Relaxed structures from a DFT study of a Ge vacancy near the interface of SiO2 on Si0.75Ge0.25(001) strained to Si

They can include metastable forms and reference structures, such as a clean host or a free molecule. Learned potentials proposed many of the starting structures, and made any amorphous part.

A periodic cell (Ge19H6O69Si113, charge +1, net moment 1 μB), relaxed in r2SCAN:
207
Lattice="10.8886 0 0 0 10.8886 0 0.5327 0.1803 30.2467" pbc="T T T"
O 2.816 8.21 0.158
O 8.333 2.721 0.252
Si 4.407 4.13 0.629
Si 1.657 7.112 0.587
Si 3.936 9.333 0.629
Si 1.277 1.288 0.712
Si 9.137 9.11 0.746
Si 7.252 1.576 0.753
Si 9.449 3.79 0.836
Si 7.448 7.383 0.78
Si 2.815 5.429 1.839
Si 2.825 0.051 1.975
Si 5.687 2.784 2.045
Si 8.33 5.528 1.982
Si 0.094 8.211 1.961
Si 5.573 8.223 1.956
Si 8.288 10.859 2.091
Si 0.048 2.619 2.186
Si 4.217 1.427 3.317
Si 1.511 4.086 3.313
Si 4.191 6.79 3.263
Si 1.46 9.562 3.338
Si 7.003 4.151 3.403
Si 9.711 6.817 3.383
Si 6.848 9.576 3.416
Si 9.609 1.28 3.516
Si 2.88 2.777 4.711
Ge 5.533 5.46 4.732
Si 2.848 8.186 4.661
Si 8.294 8.199 4.701
Ge 5.505 0.063 4.795
Si 8.313 2.75 4.79
Ge 0.163 5.421 4.766
Ge 0.12 10.828 4.842
Ge 1.518 1.408 6.141
Ge 6.942 6.851 6.129
Si 4.13 9.54 6.114
Ge 6.929 1.429 6.217
Si 9.69 4.049 6.16
Si 4.199 4.101 6.153
Ge 1.535 6.846 6.17
Si 9.599 9.482 6.186
Si 8.323 5.421 7.471
Si 5.518 8.23 7.471
Si 2.832 10.898 7.537
Si 0.14 2.725 7.569
Si 5.548 2.816 7.582
Si 2.904 5.458 7.569
Si 10.961 8.162 7.556
Si 8.29 10.867 7.567
Si 4.181 1.418 8.867
Si 9.632 1.365 8.915
Si 1.533 4.082 8.898
Si 6.988 4.159 8.916
Si 9.588 6.769 8.895
Si 4.258 6.883 8.914
Si 1.453 9.524 8.879
Si 6.877 9.499 8.892
Si 7.99 7.899 10.238
Ge 5.524 10.934 10.245
Si 2.953 2.82 10.287
Si 8.296 2.752 10.283
Ge 11.001 5.413 10.259
Ge 5.904 5.806 10.336
Si 2.832 8.205 10.252
Ge 10.921 10.798 10.302
Ge 1.538 1.37 11.636
Si 9.436 9.315 11.609
Si 4.165 9.57 11.626
Ge 6.892 1.42 11.695
Si 9.653 4.069 11.679
Si 4.389 4.237 11.661
Ge 1.512 6.796 11.665
Si 2.937 5.441 13.041
Si 10.903 8.088 12.985
Si 5.505 8.27 13.018
Si 8.215 10.798 12.955
Si 11.05 2.708 13.056
Si 5.555 2.814 13.141
Si 2.856 10.904 13.136
Si 8.367 5.378 13.151
Si 9.609 1.26 14.222
Si 1.409 9.416 14.284
Si 1.582 4.051 14.384
Si 4.282 6.858 14.369
Si 6.902 9.507 14.412
Si 4.196 1.428 14.528
Si 6.977 4.122 14.525
Si 9.647 6.795 14.501
Si 10.901 10.739 15.58
Si 8.397 2.625 15.692
Si 2.803 8.156 15.681
Ge 11.109 5.39 15.803
Si 8.271 8.204 15.817
Si 3.04 2.968 15.941
Ge 5.783 5.74 15.863
Ge 5.579 10.915 15.883
O 1.07 0.886 16.28
Si 10.091 3.604 16.971
Si 4.216 4.595 17.093
Si 1.82 6.567 17.122
Si 3.955 9.612 17.073
Si 9.425 9.746 17.099
Si 7.309 1.152 17.152
Si 0.82 1.99 17.444
O 2.33 2.607 17.431
Ge 6.941 7.182 17.524
O 3.03 5.597 17.646
O 8.373 10.892 17.649
H 3.02 10.546 17.759
H 9.642 3.989 18.319
O 6.807 2.011 18.44
O 5.024 3.974 18.357
O 1.11 7.217 18.429
O 10.002 8.96 18.414
Si 5.329 8.576 18.615
O 11.208 1.194 18.756
Si 6.33 3.405 19.117
O 7.558 4.474 19.141
O 9.601 6.414 19.184
Si 10.641 7.671 19.177
Si 8.024 6.022 19.395
O 5.915 9.879 19.44
O 4.739 7.547 19.751
Si 10.934 1.242 20.352
O 5.865 3.109 20.615
O 9.344 1.193 20.714
O 11.051 8.143 20.663
O 0.692 2.618 20.861
O 4.644 0.806 21.019
O 7.76 6.33 20.974
Si 5.638 10.427 20.952
O 0.713 10.783 20.969
O 3.271 3.004 21.223
Si 4.559 7.68 21.368
Si 4.718 2.361 21.472
O 7.046 10.91 21.548
O 1.589 4.986 21.625
Si 10.94 9.448 21.618
O 3.036 7.284 21.725
Si 8.6 0.268 21.836
Si 1.79 3.366 21.776
O 4.942 9.208 21.77
O 9.357 9.725 21.854
O 5.523 6.676 22.175
Si 7.018 6.119 22.412
Si 2.327 6.087 22.555
O 6.991 4.561 22.866
O 5.206 2.545 23.005
O 0.786 9.173 23.018
O 8.736 0.978 23.272
O 1.524 2.825 23.271
O 3.473 5.26 23.344
O 7.696 6.981 23.602
O 1.336 6.702 23.665
Si 6.206 3.515 23.838
H 1.969 3.228 24.024
Si 0.659 8.07 24.191
O 10.011 7.756 24.485
Si 8.09 1.217 24.727
O 7.209 2.574 24.683
O 5.344 4.386 24.898
Si 3.917 5.132 24.884
Si 8.575 7.231 24.94
O 7.184 10.811 25.139
O 2.75 4.208 25.54
O 1.349 8.621 25.525
O 4.03 6.588 25.563
O 8.717 5.824 25.748
O 9.318 1.442 25.754
O 7.948 8.376 25.908
O 5.429 8.844 25.941
Si 6.875 9.569 26.145
H 2.808 10.616 26.083
O 0.752 2.703 26.384
Si 4.534 7.681 26.649
Si 2.135 9.453 26.667
Si 2.027 3.582 26.841
Si 10.15 2.248 26.871
O 9.352 3.623 27.22
Si 8.961 5.201 27.223
O 3.245 8.424 27.293
O 3.102 2.636 27.588
O 6.916 10.201 27.645
O 5.272 4.177 27.655
O 1.618 4.806 27.806
O 5.397 6.859 27.759
O 1.086 9.972 27.792
O 10.168 6.046 27.932
O 5.364 1.47 27.973
O 10.346 1.21 28.11
O 7.595 5.374 28.063
Si 4.557 2.841 28.252
Si 6.012 5.469 28.325
Si 6.151 0.256 28.713
Si 0.575 5.554 28.779
Si 11.015 10.787 28.803
O 9.904 9.766 29.419
O 1.377 6.76 29.503
O 5.105 10.222 29.544
H 7.688 7.315 29.598
O 7.224 0.957 29.695
O 4.416 3.135 29.844
O 10.926 4.484 29.86
O 5.756 5.392 29.935
H 2.339 2.421 29.981
O 0.948 0.357 30.118

A periodic cell (Ge19H6O69Si113, charge +2), relaxed in r2SCAN:
207
Lattice="10.8886 0 0 0 10.8886 0 0.5327 0.1803 30.2467" pbc="T T T"
O 2.822 8.207 0.17
O 8.337 2.721 0.264
Si 4.412 4.122 0.628
Si 1.662 7.109 0.587
Si 3.942 9.331 0.631
Si 1.282 1.285 0.714
Si 7.258 1.574 0.756
Si 9.454 3.79 0.84
Si 7.454 7.383 0.786
Si 9.146 9.11 0.752
Si 2.819 5.424 1.842
Si 2.832 0.05 1.978
Si 8.336 5.528 1.988
Si 0.102 8.21 1.967
Si 5.579 8.222 1.961
Si 5.692 2.78 2.052
Si 8.294 10.86 2.099
Si 0.053 2.617 2.191
Si 4.222 1.423 3.325
Si 1.513 4.085 3.32
Si 4.196 6.787 3.263
Si 1.471 9.562 3.344
Si 7.004 4.152 3.406
Si 9.718 6.818 3.386
Si 6.855 9.576 3.419
Si 9.612 1.284 3.524
Si 2.885 2.776 4.715
Ge 5.537 5.459 4.735
Si 2.863 8.187 4.663
Si 8.299 8.198 4.703
Ge 5.51 0.056 4.805
Si 8.319 2.759 4.796
Ge 0.162 5.42 4.773
Ge 0.128 10.83 4.842
Ge 1.523 1.409 6.144
Ge 6.946 6.852 6.131
Si 4.147 9.526 6.132
Ge 6.93 1.438 6.218
Si 4.205 4.102 6.159
Si 9.681 4.063 6.177
Ge 1.544 6.847 6.169
Si 9.602 9.483 6.184
Si 8.309 5.437 7.496
Si 5.535 8.209 7.497
Si 10.981 8.178 7.547
Si 2.843 10.895 7.532
Si 0.139 2.731 7.563
Si 5.546 2.817 7.593
Si 2.902 5.451 7.571
Si 8.306 10.881 7.56
Si 4.181 1.414 8.87
Si 9.639 1.373 8.914
Si 1.529 4.08 8.899
Si 6.991 4.157 8.946
Si 9.613 6.77 8.9
Si 4.248 6.877 8.938
Si 1.468 9.529 8.879
Si 6.868 9.534 8.894
Si 8.224 8.143 10.198
Si 8.297 2.737 10.29
Si 2.913 2.781 10.279
Ge 11.017 5.415 10.27
Si 2.831 8.21 10.261
Ge 10.977 10.85 10.288
Ge 5.517 10.941 10.261
Ge 5.712 5.616 10.391
Si 9.548 9.427 11.65
Si 4.168 9.563 11.635
Ge 1.544 1.372 11.655
Ge 6.891 1.419 11.705
Si 4.292 4.139 11.703
Si 9.662 4.058 11.667
Ge 1.522 6.795 11.675
Si 5.563 8.192 12.91
Si 10.934 8.097 12.998
Si 8.221 10.816 12.974
Si 11.051 2.703 13.074
Si 2.913 5.426 13.063
Si 2.862 10.896 13.142
Si 5.538 2.779 13.16
Si 8.387 5.334 13.153
Si 9.605 1.272 14.243
Si 4.309 6.848 14.334
Si 1.424 9.42 14.304
Si 1.568 4.045 14.408
Si 6.903 9.464 14.369
Si 6.946 4.126 14.522
Si 9.63 6.813 14.483
Si 4.188 1.405 14.551
Si 10.903 10.74 15.591
Si 8.394 2.643 15.694
Si 2.836 8.146 15.659
Ge 11.082 5.388 15.797
Si 8.258 8.201 15.815
Ge 5.774 5.747 15.867
Ge 5.584 10.87 15.856
Si 3.034 2.955 15.961
O 1.062 0.899 16.285
Si 10.079 3.611 16.989
Si 7.29 1.15 17.132
Si 4.204 4.596 17.099
Si 1.811 6.58 17.099
Si 3.967 9.592 17.074
Si 9.415 9.749 17.102
O 2.321 2.607 17.447
Si 0.81 1.992 17.461
Ge 6.944 7.173 17.533
O 3.002 5.591 17.626
O 8.369 10.908 17.628
H 3.02 10.545 17.715
H 9.632 4 18.334
O 6.766 2.015 18.401
O 5.016 4.002 18.368
O 1.096 7.246 18.389
O 9.972 8.959 18.415
Si 5.332 8.569 18.631
O 11.187 1.188 18.758
Si 6.318 3.403 19.117
O 7.556 4.463 19.133
O 9.604 6.408 19.174
Si 10.634 7.674 19.172
Si 8.031 6.006 19.405
O 5.919 9.873 19.445
O 4.74 7.533 19.753
Si 10.93 1.236 20.364
O 5.864 3.091 20.61
O 9.341 1.186 20.725
O 11.059 8.142 20.651
O 0.697 2.614 20.855
O 4.645 0.793 21.022
O 7.769 6.313 20.978
Si 5.64 10.417 20.964
O 0.715 10.776 20.968
O 3.274 2.994 21.224
Si 4.56 7.665 21.374
Si 4.718 2.348 21.479
O 1.591 4.976 21.631
Si 10.946 9.441 21.62
O 7.05 10.896 21.556
O 3.037 7.269 21.725
Si 8.603 0.255 21.848
Si 1.793 3.357 21.781
O 4.944 9.193 21.771
O 9.363 9.713 21.852
O 5.529 6.66 22.17
Si 7.022 6.104 22.419
Si 2.33 6.075 22.564
O 6.996 4.545 22.867
O 5.213 2.532 23.006
O 0.795 9.158 23.015
O 8.743 0.962 23.283
O 1.524 2.807 23.271
O 3.479 5.249 23.349
O 7.696 6.97 23.606
O 1.343 6.693 23.674
Si 6.212 3.502 23.844
H 1.964 3.207 24.029
Si 0.661 8.062 24.195
O 10.011 7.748 24.479
Si 8.096 1.207 24.738
O 7.215 2.563 24.688
O 5.349 4.373 24.903
Si 3.924 5.123 24.889
Si 8.579 7.221 24.943
O 7.19 10.802 25.151
O 2.755 4.203 25.548
O 1.344 8.617 25.531
O 4.042 6.579 25.567
O 9.324 1.435 25.765
O 8.723 5.815 25.752
O 7.952 8.364 25.914
O 5.433 8.839 25.953
H 2.81 10.609 26.086
Si 6.882 9.558 26.152
O 0.756 2.7 26.395
Si 4.536 7.673 26.655
Si 2.137 9.446 26.669
Si 2.034 3.576 26.849
Si 10.155 2.245 26.88
O 9.354 3.617 27.234
Si 8.965 5.196 27.227
O 3.244 8.414 27.296
O 3.108 2.629 27.597
O 5.281 4.171 27.664
O 6.927 10.189 27.657
O 1.63 4.798 27.821
O 5.396 6.854 27.773
O 1.093 9.966 27.801
O 10.175 6.04 27.938
O 5.376 1.465 27.979
O 10.352 1.209 28.123
O 7.601 5.377 28.073
Si 4.566 2.834 28.254
Si 6.018 5.466 28.329
Si 6.161 0.249 28.715
Si 0.581 5.551 28.781
Si 11.023 10.784 28.806
O 9.911 9.765 29.43
O 1.38 6.76 29.51
H 7.693 7.309 29.605
O 5.112 10.221 29.553
O 7.23 0.948 29.706
O 4.425 3.124 29.852
O 10.934 4.488 29.874
O 5.763 5.386 29.944
H 2.344 2.425 29.99
O 0.954 0.351 30.128

A periodic cell (Ge19H6O69Si113), relaxed in r2SCAN:
207
Lattice="10.8886 0 0 0 10.8886 0 0.5327 0.1803 30.2467" pbc="T T T"
O 2.813 8.136 0.164
O 8.336 2.642 0.259
Si 4.393 4.085 0.646
Si 1.652 7.046 0.608
Si 3.93 9.261 0.644
Si 1.267 1.214 0.733
Si 9.119 9.041 0.738
Si 7.241 1.513 0.768
Si 9.446 3.714 0.848
Si 7.438 7.305 0.781
Si 2.803 5.362 1.863
Si 5.669 2.713 2.045
Si 8.312 5.445 1.987
Si 0.073 8.138 1.962
Si 5.566 8.137 1.964
Si 2.809 10.853 1.989
Si 8.27 10.778 2.094
Si 0.044 2.544 2.202
Si 4.211 1.341 3.32
Si 1.509 4.002 3.331
Si 4.184 6.708 3.286
Si 6.984 4.061 3.415
Si 9.704 6.723 3.381
Si 1.444 9.473 3.351
Si 6.845 9.481 3.425
Si 9.603 1.186 3.519
Si 2.871 2.677 4.721
Si 2.827 8.093 4.675
Si 8.286 8.087 4.707
Si 8.302 2.651 4.786
Ge 0.154 5.332 4.772
Ge 5.501 5.349 4.755
Ge 5.494 10.854 4.793
Ge 0.102 10.729 4.857
Ge 6.929 6.731 6.128
Si 4.112 9.451 6.117
Ge 1.51 1.309 6.151
Ge 6.929 1.317 6.21
Si 9.684 3.945 6.154
Si 4.161 3.986 6.196
Ge 1.527 6.741 6.189
Si 9.607 9.347 6.197
Si 5.481 8.101 7.442
Si 8.321 5.303 7.465
Si 8.281 10.727 7.541
Si 11.018 2.623 7.571
Si 5.545 2.685 7.58
Si 2.841 5.338 7.62
Si 10.969 8.037 7.598
Si 2.812 10.798 7.554
Si 6.858 9.353 8.835
Si 9.653 1.204 8.87
Si 4.164 1.313 8.883
Si 6.993 4.019 8.895
Si 9.567 6.643 8.921
Si 4.24 6.756 8.914
Si 1.478 9.399 8.924
Si 1.433 3.986 8.99
Si 8.292 2.545 10.204
Si 7.941 7.762 10.199
Ge 5.467 10.712 10.189
Si 2.956 2.759 10.299
Ge 5.939 5.7 10.266
Si 2.847 8.067 10.319
Ge 10.929 10.679 10.319
Ge 10.831 5.264 10.43
Ge 1.627 1.23 11.635
Ge 6.856 1.202 11.552
Si 9.387 9.202 11.597
Si 4.407 4.213 11.653
Ge 1.446 6.687 11.723
Si 4.31 9.315 11.716
Si 9.478 3.741 11.822
Si 8.189 10.702 12.944
Si 11.114 2.547 13.027
Si 5.687 2.735 12.957
Si 10.828 8.027 13.026
Si 2.968 5.424 13.098
Si 2.991 10.797 13.118
Si 5.739 7.988 13.182
Si 7.678 3.918 13.548
Si 7.303 6.15 13.961
Si 9.645 1.141 14.181
Si 1.365 9.441 14.251
Si 1.539 4.035 14.352
Si 4.283 1.485 14.479
Si 4.147 6.974 14.496
Si 6.875 9.542 14.519
Si 9.494 6.892 14.636
Si 8.474 2.698 15.453
Si 10.944 10.758 15.599
Si 2.702 8.287 15.729
Ge 11.066 5.43 15.76
Ge 5.591 0.111 15.915
Si 3.071 3.036 15.871
Ge 5.847 6.027 15.898
Si 8.306 8.406 15.992
O 1.112 0.961 16.226
Si 10.092 3.613 16.893
Si 7.348 1.322 17.041
Si 4.29 4.676 16.997
Si 1.799 6.625 17.083
Si 3.914 9.735 17.095
Si 9.483 9.93 17.197
Si 0.871 2.055 17.403
O 2.384 2.673 17.379
O 3.075 5.681 17.515
O 8.483 0.283 17.645
Ge 6.914 7.401 17.642
H 3.01 10.687 17.797
H 9.488 3.964 18.193
O 6.865 2.228 18.301
O 5.019 4.126 18.346
O 1.091 7.23 18.423
O 10.061 9.128 18.516
O 0.397 1.256 18.738
Si 5.275 8.722 18.663
Si 6.338 3.544 19.071
O 7.541 4.631 19.18
O 9.582 6.545 19.194
Si 10.663 7.765 19.189
Si 8.005 6.177 19.433
O 5.854 10.023 19.491
O 4.679 7.688 19.802
Si 10.967 1.305 20.326
O 5.878 3.131 20.551
O 9.377 1.259 20.706
O 11.112 8.194 20.685
O 0.708 2.692 20.838
O 7.798 6.443 21.035
Si 5.627 10.521 21.015
O 0.734 10.851 20.977
O 4.608 0.875 21.104
O 3.288 3.117 21.176
Si 4.721 2.452 21.445
Si 4.563 7.772 21.419
O 1.594 5.067 21.621
Si 10.957 9.511 21.615
O 7.055 11.016 21.561
Si 1.805 3.446 21.745
Si 8.621 0.333 21.819
O 3.046 7.377 21.806
O 9.366 9.782 21.814
O 4.985 9.283 21.855
O 5.525 6.73 22.188
Si 7.026 6.193 22.441
Si 2.325 6.151 22.577
O 7.014 4.627 22.882
O 5.197 2.658 22.977
O 0.765 9.24 23.04
O 1.556 2.878 23.235
O 8.763 1.003 23.279
O 3.456 5.298 23.365
O 1.314 6.749 23.677
O 7.678 7.037 23.658
Si 6.217 3.575 23.835
H 2.007 3.268 23.991
Si 0.653 8.125 24.201
O 10.009 7.807 24.518
Si 8.073 1.225 24.717
O 7.195 2.587 24.659
O 5.355 4.434 24.908
Si 3.906 5.141 24.899
Si 8.583 7.262 24.979
O 7.163 10.813 25.123
O 2.755 4.181 25.538
O 1.371 8.663 25.526
O 3.986 6.587 25.599
O 9.28 1.433 25.772
O 8.738 5.847 25.771
O 5.429 8.82 25.939
O 7.959 8.4 25.955
Si 6.861 9.577 26.144
H 2.819 10.648 26.136
O 0.735 2.667 26.366
Si 4.525 7.675 26.671
Si 2.141 9.472 26.692
Si 2.005 3.554 26.827
Si 10.136 2.228 26.878
O 9.354 3.615 27.22
Si 8.949 5.19 27.239
O 3.25 8.442 27.316
O 3.069 2.61 27.589
O 6.885 10.206 27.639
O 5.234 4.149 27.661
O 1.572 4.778 27.778
O 5.38 6.836 27.776
O 1.074 9.961 27.808
O 5.318 1.438 27.999
O 7.561 5.334 28.044
O 10.136 6.024 27.989
O 10.332 1.187 28.115
Si 4.519 2.815 28.265
Si 5.984 5.436 28.333
Si 6.118 0.226 28.732
Si 0.556 5.502 28.8
Si 10.983 10.755 28.818
O 9.875 9.719 29.409
O 1.382 6.691 29.517
H 7.676 7.241 29.598
O 5.094 10.166 29.558
O 7.203 0.919 29.698
O 4.373 3.112 29.851
O 10.925 4.409 29.866
O 5.742 5.345 29.942
H 2.341 2.32 29.985
O 0.897 0.308 30.146

A periodic cell (Ge19H6O69Si113, charge -4), relaxed in r2SCAN:
207
Lattice="10.8886 0 0 0 10.8886 0 0.5327 0.1803 30.2467" pbc="T T T"
O 2.814 8.208 0.12
O 8.336 2.709 0.226
Si 1.667 7.118 0.631
Si 4.407 4.122 0.68
Si 3.929 9.318 0.666
Si 1.304 1.301 0.757
Si 7.26 1.581 0.797
Si 7.457 7.381 0.809
Si 9.135 9.098 0.767
Si 9.441 3.766 0.875
Si 2.813 5.419 1.858
Si 2.826 0.032 1.999
Si 8.334 5.512 1.99
Si 0.079 8.207 1.977
Si 5.568 8.214 1.965
Si 5.69 2.78 2.074
Si 8.286 10.837 2.1
Si 10.926 2.594 2.207
Si 4.213 1.419 3.338
Si 1.513 4.061 3.325
Si 4.182 6.792 3.287
Si 7.017 4.139 3.432
Si 9.694 6.815 3.396
Si 1.452 9.545 3.362
Si 6.856 9.547 3.43
Si 9.594 1.258 3.54
Si 2.872 2.757 4.725
Ge 5.527 5.447 4.747
Si 2.825 8.165 4.676
Si 8.295 8.187 4.718
Si 8.3 2.718 4.807
Ge 0.139 5.398 4.763
Ge 5.5 10.915 4.798
Ge 0.107 10.808 4.869
Si 4.099 9.526 6.123
Ge 1.513 1.392 6.175
Ge 6.935 1.371 6.237
Si 9.687 4.008 6.168
Si 4.188 4.08 6.168
Ge 1.49 6.838 6.186
Ge 6.941 6.84 6.16
Si 9.593 9.463 6.23
Si 8.324 5.372 7.469
Si 5.481 8.22 7.472
Si 10.997 2.687 7.599
Si 5.542 2.759 7.564
Si 2.864 5.444 7.554
Si 10.955 8.161 7.619
Si 8.3 10.842 7.634
Si 2.802 10.856 7.572
Si 4.171 1.391 8.874
Si 1.521 4.06 8.897
Si 6.97 4.088 8.887
Si 9.56 6.739 8.915
Si 4.198 6.862 8.893
Si 6.854 9.454 8.92
Si 9.687 1.304 9.019
Si 1.404 9.568 8.989
Si 7.713 7.6 10.133
Ge 5.873 5.755 10.224
Si 8.312 2.745 10.304
Si 2.965 2.824 10.287
Ge 11.001 5.39 10.267
Si 2.84 8.22 10.289
Ge 5.505 10.911 10.267
Ge 10.816 10.684 10.563
Ge 1.548 1.383 11.602
Si 4.385 4.24 11.641
Ge 6.917 1.381 11.714
Si 9.638 4.103 11.737
Ge 1.475 6.82 11.687
Si 4.195 9.556 11.72
Si 8.184 8.101 12.338
Si 10.717 8.073 12.905
Si 8.171 10.597 12.886
Si 11.047 2.702 13.007
Si 2.961 5.475 13.032
Si 5.749 8.294 12.959
Si 5.575 2.838 13.12
Si 8.39 5.638 13.057
Si 2.839 10.917 13.107
Si 9.595 1.163 14.105
Si 1.331 9.38 14.181
Si 4.365 6.947 14.29
Si 1.573 4.072 14.361
Si 7.064 4.207 14.398
Si 4.186 1.464 14.519
Si 9.744 6.758 14.608
Si 6.79 9.643 14.552
Si 10.893 10.711 15.521
Si 8.388 2.594 15.554
Si 2.791 8.155 15.592
Ge 5.81 5.74 15.787
Si 8.266 8.238 15.783
Si 3.035 3.009 15.895
Ge 11.141 5.352 15.884
Ge 5.492 0.116 16.011
O 1.09 0.808 16.279
Si 10.067 3.517 16.914
Si 4.249 4.624 17.037
Si 7.318 1.196 17.122
Si 1.87 6.566 17.092
Si 3.859 9.606 17.085
Si 9.41 9.768 17.057
Si 0.829 1.959 17.38
O 2.322 2.607 17.395
Ge 6.932 7.208 17.478
O 8.386 10.936 17.65
O 3.116 5.653 17.674
H 2.903 10.392 17.92
H 9.58 3.829 18.278
O 5.062 3.985 18.32
O 1.154 7.247 18.416
O 10.022 9.014 18.415
O 6.931 2.075 18.465
Si 5.305 8.56 18.555
O 0.402 1.204 18.769
Si 6.372 3.452 19.079
Si 10.671 7.706 19.116
O 7.575 4.539 19.205
O 9.624 6.455 19.191
Si 8.025 6.105 19.359
O 5.9 9.86 19.431
O 4.752 7.553 19.769
Si 10.955 1.253 20.327
O 5.868 3.144 20.586
O 11.085 8.159 20.634
O 9.362 1.195 20.701
O 0.676 2.624 20.914
Si 5.643 10.427 20.914
O 4.662 0.819 21.014
O 7.791 6.402 20.983
O 0.724 10.808 21
O 3.275 3.001 21.227
Si 4.741 2.381 21.43
Si 4.583 7.703 21.361
O 7.052 10.911 21.53
O 1.61 4.994 21.632
Si 10.95 9.449 21.583
Si 8.608 0.264 21.799
Si 1.8 3.372 21.78
O 3.061 7.305 21.759
O 4.949 9.233 21.785
O 9.365 9.721 21.837
O 5.539 6.709 22.207
Si 7.046 6.162 22.394
Si 2.345 6.099 22.555
O 7.017 4.598 22.864
O 5.225 2.573 22.973
O 0.78 9.172 23.002
O 8.738 0.962 23.25
O 1.557 2.859 23.295
O 3.481 5.266 23.357
O 7.719 7.003 23.616
O 1.337 6.702 23.661
Si 6.225 3.537 23.807
H 2.009 3.28 24.034
Si 0.674 8.081 24.18
O 10.033 7.773 24.517
O 7.226 2.583 24.645
Si 8.106 1.224 24.705
O 5.361 4.385 24.885
Si 3.938 5.139 24.892
Si 8.59 7.247 24.956
O 7.201 10.826 25.151
O 1.4 8.64 25.491
O 2.766 4.232 25.559
O 4.064 6.6 25.556
O 9.348 1.468 25.71
O 8.732 5.841 25.759
O 7.968 8.4 25.919
O 5.452 8.851 25.954
H 2.849 10.614 26.093
Si 6.891 9.59 26.173
O 0.771 2.716 26.378
Si 4.559 7.68 26.664
Si 2.154 9.457 26.67
Si 10.168 2.252 26.862
Si 2.042 3.593 26.864
O 9.359 3.624 27.187
Si 8.978 5.205 27.237
O 3.258 8.418 27.283
O 3.123 2.638 27.578
O 5.285 4.174 27.648
O 6.922 10.221 27.661
O 1.621 4.807 27.822
O 5.419 6.847 27.756
O 1.079 9.976 27.751
O 10.194 6.041 27.925
O 5.365 1.462 27.97
O 7.601 5.362 28.049
O 10.349 1.194 28.069
Si 4.574 2.84 28.273
Si 6.022 5.455 28.355
Si 6.147 0.259 28.76
Si 0.58 5.548 28.827
Si 11.033 10.791 28.812
O 9.934 9.777 29.419
O 1.391 6.753 29.518
O 5.096 10.211 29.547
H 7.677 7.307 29.623
O 7.217 0.981 29.706
O 4.433 3.142 29.844
O 10.901 4.46 29.854
O 5.762 5.374 29.943
O 1.023 0.404 30.048
H 2.368 2.467 30.055
